Relaxed point defects in Ho2Si2O7 (P21/c)

Each is one defect in a periodic cell, named by the atoms that it adds and removes. Nearby atoms may have rearranged, and its site needn't be the most stable one. Unless it was free, the lattice is the bulk crystal's, which may come from another functional.

F in place of one O atom (FHo16O55Si16, charge -1), loosely relaxed in r2SCAN:
88
Lattice="6.4434 -6.566 0.0921 6.4434 6.566 0.0921 2.6932 0 11.7912" pbc="T T T"
O 3.641 1.425 0.411
O 5.227 -0.673 0.526
O 10.079 1.446 0.574
O 7.72 -3.405 0.651
O 11.638 -0.732 0.67
O 7.739 3.153 0.701
Si 8.743 -2.192 1.076
Si 8.691 4.418 1.154
Si 4.622 0.52 1.426
Si 11.06 0.499 1.516
Ho 5.802 -2.525 1.713
O 7.793 -1.092 1.743
Ho 5.766 3.986 1.702
Ho 1.591 1.13 1.792
O 7.644 5.473 1.78
Ho 8.013 1.096 1.904
O 9.918 -2.707 2.034
O 3.485 -2.603 1.986
O 5.728 1.59 2.04
O 5.766 -5.123 2.095
O 3.513 0.189 2.558
O 10.074 0.071 2.722
F 5.703 -0.774 3.035
O 7.252 -3.181 3.449
O 7.391 3.389 3.463
O 7.546 -5.976 4.091
O 11.676 -1.8 4.054
O 7.556 0.677 4.103
Ho 9.267 -2.153 4.217
O 3.29 2.223 4.265
Ho 9.494 4.362 4.273
Ho 5.243 0.847 4.381
O 9.799 2.171 4.375
Ho 11.704 0.683 4.461
Si 6.104 -2.84 4.642
Si 6.394 3.841 4.652
Si 2.318 1.098 4.905
Si 8.771 1.122 5.033
O 3.349 -0.13 5.325
O 7.256 -1.88 5.545
O 9.722 -0.142 5.471
O 5.802 2.628 5.515
O 5.855 -4.156 5.589
O 7.392 4.74 5.613
O 8.252 -4.822 6.436
O 8.227 1.823 6.438
O 9.776 -2.595 6.507
O 5.815 0.103 6.536
O 12.24 0.034 6.642
O 9.812 3.98 6.552
Si 6.788 -1.172 6.953
Si 13.256 -1.164 7.108
Si 9.208 -3.835 7.344
Si 9.214 2.753 7.382
Ho 3.894 -0.737 7.541
Ho 10.303 -0.765 7.618
O 5.793 -2.214 7.698
Ho 6.19 -4.485 7.771
O 12.271 -2.238 7.806
Ho 6.201 2.107 7.786
O 8.011 -0.659 7.867
O 3.92 1.793 7.946
O 8.029 5.939 7.916
O 10.34 1.781 8.064
O 8.229 -3.398 8.552
O 8.237 3.22 8.577
O 5.475 -0.082 9.292
O 11.922 -0.073 9.351
O 9.803 -1.495 9.878
O 5.676 2.652 9.938
O 9.81 5.063 9.903
Ho 7.517 -1.144 10.085
O 7.89 1.084 10.101
O 12.114 2.665 10.056
O 7.868 -5.496 10.178
Ho 13.979 -1.163 10.182
Ho 9.814 -4.019 10.292
Ho 9.837 2.549 10.313
Si 4.495 -0.53 10.496
Si 10.949 -0.534 10.553
Si 6.901 2.133 10.838
Si 6.885 -4.417 10.875
O 7.882 -3.185 11.311
O 3.866 0.698 11.303
O 7.892 3.367 11.303
O 5.484 -1.454 11.441
O 10.345 0.687 11.393
O 11.959 -1.492 11.454

F in place of one O atom (FHo16O55Si16, charge -3), loosely relaxed in r2SCAN:
88
Lattice="6.4434 -6.566 0.0921 6.4434 6.566 0.0921 2.6932 0 11.7912" pbc="T T T"
O 3.624 1.373 0.416
O 5.169 -0.753 0.476
O 10.065 1.407 0.535
O 11.61 -0.771 0.628
O 7.733 -3.418 0.659
O 7.693 3.147 0.671
Si 8.709 -2.168 1.088
Si 8.638 4.407 1.154
Si 4.613 0.423 1.422
Si 11.057 0.466 1.475
Ho 5.778 -2.646 1.75
O 7.771 -1.036 1.702
Ho 5.708 3.943 1.719
Ho 1.597 1.103 1.764
O 7.588 5.457 1.778
O 3.444 -2.65 1.924
O 5.794 -5.148 1.987
O 9.894 -2.681 2.03
Ho 7.999 1.161 1.953
O 5.714 1.504 1.994
O 3.463 0.141 2.545
O 10.083 0.118 2.712
F 5.573 -0.825 2.921
O 7.221 3.23 3.343
O 7.339 -3.025 3.493
O 11.657 -1.837 4.021
O 7.52 -5.826 4.073
O 7.554 0.591 4.139
Ho 3.502 -2.138 4.166
Ho 9.31 -2.114 4.251
O 3.337 2.252 4.255
Ho 5.278 0.751 4.431
Ho 11.687 0.988 4.41
O 9.678 2.217 4.376
Si 6.09 -2.686 4.643
Si 6.387 3.801 4.597
Si 2.314 1.18 4.894
Si 8.743 1.124 5.065
O 3.296 -0.05 5.362
O 9.774 -0.075 5.488
O 5.822 2.616 5.538
O 7.378 4.739 5.527
O 7.43 -1.867 5.631
O 5.839 -3.999 5.674
O 8.254 -4.722 6.426
O 8.209 1.804 6.484
O 9.87 -2.567 6.555
O 12.29 0.103 6.612
O 5.918 0.179 6.627
O 9.79 3.968 6.585
Si 6.865 -1.141 6.969
Si 13.299 -1.125 7.013
Si 9.234 -3.79 7.357
Si 9.198 2.75 7.402
Ho 3.966 -0.749 7.456
Ho 10.36 -0.71 7.615
Ho 6.214 -4.431 7.757
O 5.878 -2.161 7.77
O 12.337 -2.171 7.804
Ho 6.198 2.155 7.771
O 8.084 -0.638 7.911
O 8.071 5.945 7.85
O 3.923 1.814 7.96
O 10.335 1.79 8.083
O 8.253 -3.372 8.573
O 8.217 3.212 8.601
O 5.454 -0.074 9.309
O 11.893 -0.072 9.364
O 9.798 -1.513 9.894
O 5.667 2.648 9.948
O 9.784 5.042 9.883
O 7.837 -5.53 10.117
Ho 7.49 -1.189 10.061
Ho 13.948 -1.213 10.097
O 7.874 1.06 10.106
O 12.102 2.667 10.052
Ho 9.812 -4.022 10.293
Ho 9.814 2.538 10.318
Si 4.455 -0.543 10.479
Si 10.925 -0.537 10.571
Si 6.872 -4.456 10.846
Si 6.882 2.097 10.85
O 7.88 -3.242 11.286
O 3.826 0.686 11.287
O 7.864 3.338 11.299
O 5.425 -1.466 11.436
O 11.942 -1.5 11.448
O 10.325 0.695 11.393

F in place of one O atom (FHo16O55Si16, charge -2, atomic moments summing to 0.6 μB), loosely relaxed in r2SCAN:
88
Lattice="6.4434 -6.566 0.0921 6.4434 6.566 0.0921 2.6932 0 11.7912" pbc="T T T"
O 3.634 1.39 0.423
O 5.193 -0.725 0.499
O 10.071 1.419 0.549
O 11.623 -0.756 0.648
O 7.731 -3.413 0.658
O 7.711 3.145 0.679
Si 8.73 -2.179 1.085
Si 8.659 4.407 1.149
Si 4.62 0.456 1.432
Si 11.061 0.481 1.492
Ho 5.79 -2.598 1.726
O 7.787 -1.061 1.724
Ho 5.736 3.961 1.711
Ho 1.597 1.11 1.773
O 7.615 5.463 1.773
O 3.46 -2.635 1.944
Ho 8.009 1.136 1.934
O 5.786 -5.138 2.034
O 9.908 -2.692 2.038
O 5.718 1.539 2.022
O 3.486 0.151 2.56
O 10.087 0.096 2.721
F 5.631 -0.795 2.962
O 7.285 3.295 3.377
O 7.29 -3.093 3.476
O 11.675 -1.794 4.047
O 7.533 -5.89 4.081
O 7.557 0.628 4.126
Ho 3.36 -2.16 4.173
Ho 9.285 -2.129 4.235
O 3.317 2.243 4.259
Ho 5.264 0.808 4.41
Ho 11.7 0.803 4.44
O 9.746 2.192 4.376
Si 6.092 -2.748 4.641
Si 6.403 3.828 4.614
Si 2.315 1.148 4.9
Si 8.759 1.126 5.052
O 3.322 -0.075 5.355
O 9.749 -0.108 5.484
O 5.815 2.632 5.521
O 5.837 -4.077 5.61
O 7.34 -1.869 5.589
O 7.401 4.742 5.559
O 8.246 -4.759 6.429
O 9.821 -2.576 6.533
O 8.216 1.816 6.461
O 5.865 0.147 6.583
O 12.271 0.067 6.62
O 9.804 3.977 6.58
Si 6.827 -1.15 6.963
Si 13.287 -1.146 7.049
Si 9.217 -3.806 7.353
Si 9.205 2.752 7.395
Ho 3.926 -0.735 7.507
Ho 10.337 -0.734 7.622
Ho 6.195 -4.448 7.749
O 5.834 -2.183 7.729
O 12.312 -2.203 7.798
Ho 6.197 2.136 7.776
O 8.049 -0.646 7.891
O 8.053 5.942 7.879
O 3.917 1.808 7.954
O 10.337 1.782 8.071
O 8.234 -3.38 8.564
O 8.224 3.211 8.592
O 5.462 -0.078 9.299
O 11.903 -0.077 9.357
O 9.799 -1.509 9.89
O 5.674 2.644 9.946
O 9.795 5.057 9.887
O 12.108 2.66 10.047
O 7.854 -5.519 10.143
Ho 7.502 -1.174 10.075
Ho 13.96 -1.196 10.135
O 7.884 1.064 10.111
Ho 9.816 -4.023 10.293
Ho 9.824 2.535 10.317
Si 4.473 -0.537 10.486
Si 10.937 -0.54 10.565
Si 6.878 -4.443 10.855
Si 6.891 2.106 10.85
O 7.882 -3.222 11.294
O 3.847 0.691 11.296
O 7.877 3.346 11.303
O 5.451 -1.466 11.433
O 10.334 0.686 11.396
O 11.953 -1.501 11.451

F in place of one O atom (FHo16O55Si16, charge +1), loosely relaxed in r2SCAN:
88
Lattice="6.4434 -6.566 0.0921 6.4434 6.566 0.0921 2.6932 0 11.7912" pbc="T T T"
O 3.689 1.438 0.45
O 10.102 1.422 0.535
O 7.751 -3.432 0.667
O 5.297 -0.71 0.675
O 11.742 -0.702 0.666
O 7.747 3.146 0.651
Si 8.745 -2.193 1.104
Si 8.75 4.374 1.084
Si 4.657 0.544 1.445
Si 11.104 0.516 1.487
Ho 5.818 -2.598 1.722
Ho 1.628 1.082 1.748
Ho 5.802 4.002 1.666
O 7.753 5.462 1.743
O 7.755 -1.125 1.803
O 3.512 -2.676 1.932
Ho 8.068 1.094 1.888
O 9.959 -2.694 2.023
O 5.792 -5.067 2.064
O 5.792 1.509 2.116
O 3.646 0.1 2.62
O 10.118 0.074 2.69
O 7.372 3.403 3.424
O 7.35 -3.153 3.481
O 7.523 -5.917 4.038
O 11.681 -1.768 4.009
O 5.23 -1.749 3.994
O 7.516 0.585 4.082
Ho 9.433 -2.132 4.174
O 3.317 2.217 4.219
Ho 9.378 4.42 4.181
O 9.723 2.183 4.308
Ho 5.24 0.733 4.377
Ho 11.667 0.749 4.427
Si 6.366 3.838 4.609
Si 6.334 -2.74 4.659
Si 2.286 1.162 4.869
Si 8.725 1.11 4.998
O 3.25 -0.103 5.317
O 9.72 -0.122 5.439
O 5.756 2.607 5.428
O 5.747 -3.967 5.475
F 7.335 -1.817 5.577
O 7.317 4.773 5.583
O 8.188 -4.734 6.383
O 8.174 1.792 6.409
O 9.725 -2.558 6.495
O 9.72 3.966 6.455
O 5.738 0.179 6.634
O 12.205 0.154 6.593
Si 13.171 -1.081 7.049
Si 9.152 -3.788 7.345
Si 9.158 2.747 7.335
Ho 3.657 -0.745 7.402
O 5.658 -2.239 7.603
Ho 10.252 -0.716 7.595
Ho 6.149 -4.416 7.745
O 12.151 -2.141 7.711
Si 6.455 -0.864 7.653
Ho 6.122 2.293 7.68
O 3.867 1.828 7.942
O 7.942 5.976 7.886
O 7.979 -0.651 8.034
O 10.303 1.803 8.031
O 8.174 3.228 8.523
O 8.17 -3.378 8.559
O 5.696 -0.247 9.158
O 11.973 -0.071 9.361
O 9.875 5.066 9.781
O 9.891 -1.545 9.896
O 5.712 2.609 9.907
O 12.147 2.637 10.031
O 7.954 -5.494 10.198
Ho 14.016 -1.129 10.195
O 7.967 1.081 10.216
Ho 9.848 -4.043 10.274
Ho 7.741 -1.143 10.305
Ho 9.853 2.514 10.289
Si 4.61 -0.613 10.374
Si 11.016 -0.546 10.562
Si 6.933 2.151 10.843
Si 6.926 -4.428 10.85
O 4.054 0.655 11.154
O 7.922 -3.202 11.339
O 7.912 3.399 11.285
O 5.569 -1.508 11.369
O 10.361 0.653 11.397
O 12.001 -1.48 11.505

F in place of one O atom (FHo16O55Si16, atomic moments summing to 0.7 μB), loosely relaxed in r2SCAN:
88
Lattice="6.4434 -6.566 0.0921 6.4434 6.566 0.0921 2.6932 0 11.7912" pbc="T T T"
O 3.695 1.415 0.44
O 10.097 1.391 0.512
O 11.707 -0.764 0.623
O 7.736 3.135 0.644
O 7.759 -3.441 0.662
O 5.278 -0.752 0.68
Si 8.733 -2.194 1.108
Si 8.724 4.372 1.078
Si 4.658 0.511 1.441
Si 11.111 0.474 1.442
Ho 1.645 1.084 1.741
Ho 5.782 3.981 1.673
O 7.73 5.465 1.725
Ho 5.799 -2.693 1.788
O 7.759 -1.107 1.788
O 5.855 -5.146 1.938
O 3.483 -2.685 1.924
Ho 8.073 1.093 1.903
O 9.951 -2.694 2.02
O 5.789 1.487 2.105
O 3.629 0.099 2.612
O 10.133 0.106 2.676
O 7.374 3.392 3.399
O 7.441 -3.106 3.474
O 7.515 -5.862 4.03
O 11.674 -1.802 3.972
O 5.255 -1.569 4.082
O 7.508 0.576 4.091
Ho 9.412 -2.124 4.2
O 3.339 2.222 4.243
Ho 9.436 4.405 4.176
O 9.657 2.192 4.336
Ho 5.239 0.725 4.374
Ho 11.659 0.925 4.374
Si 6.25 -2.797 4.558
Si 6.373 3.841 4.584
Si 2.286 1.176 4.87
Si 8.697 1.096 5.027
O 3.228 -0.101 5.32
O 9.721 -0.111 5.444
O 5.789 2.615 5.435
O 7.324 4.789 5.547
O 5.75 -3.924 5.591
F 7.297 -1.889 5.566
O 8.197 -4.731 6.393
O 8.16 1.774 6.447
O 9.737 -2.554 6.513
O 9.707 3.96 6.468
O 5.736 0.182 6.644
O 12.207 0.17 6.573
Si 13.176 -1.064 7.01
Si 9.151 -3.781 7.353
Ho 3.661 -0.747 7.394
Si 9.151 2.743 7.351
Si 6.463 -0.877 7.636
Ho 10.265 -0.702 7.584
Ho 6.156 -4.408 7.736
O 5.632 -2.228 7.662
O 12.17 -2.129 7.695
Ho 6.116 2.296 7.672
O 3.867 1.834 7.949
O 7.942 5.975 7.865
O 7.984 -0.667 8.027
O 10.296 1.799 8.044
O 8.169 3.233 8.538
O 8.168 -3.378 8.57
O 5.7 -0.231 9.164
O 11.96 -0.081 9.359
O 9.87 5.07 9.769
O 9.882 -1.556 9.893
O 5.715 2.606 9.906
O 12.138 2.626 10.034
O 7.944 -5.518 10.176
Ho 14.002 -1.167 10.162
O 7.968 1.059 10.205
Ho 9.843 -4.049 10.284
Ho 7.731 -1.171 10.309
Ho 9.851 2.502 10.294
Si 4.607 -0.612 10.363
Si 11.003 -0.557 10.562
Si 6.922 -4.451 10.837
Si 6.936 2.129 10.834
O 4.05 0.653 11.145
O 7.917 -3.233 11.335
O 7.912 3.375 11.278
O 5.553 -1.519 11.36
O 10.353 0.645 11.395
O 11.988 -1.497 11.493
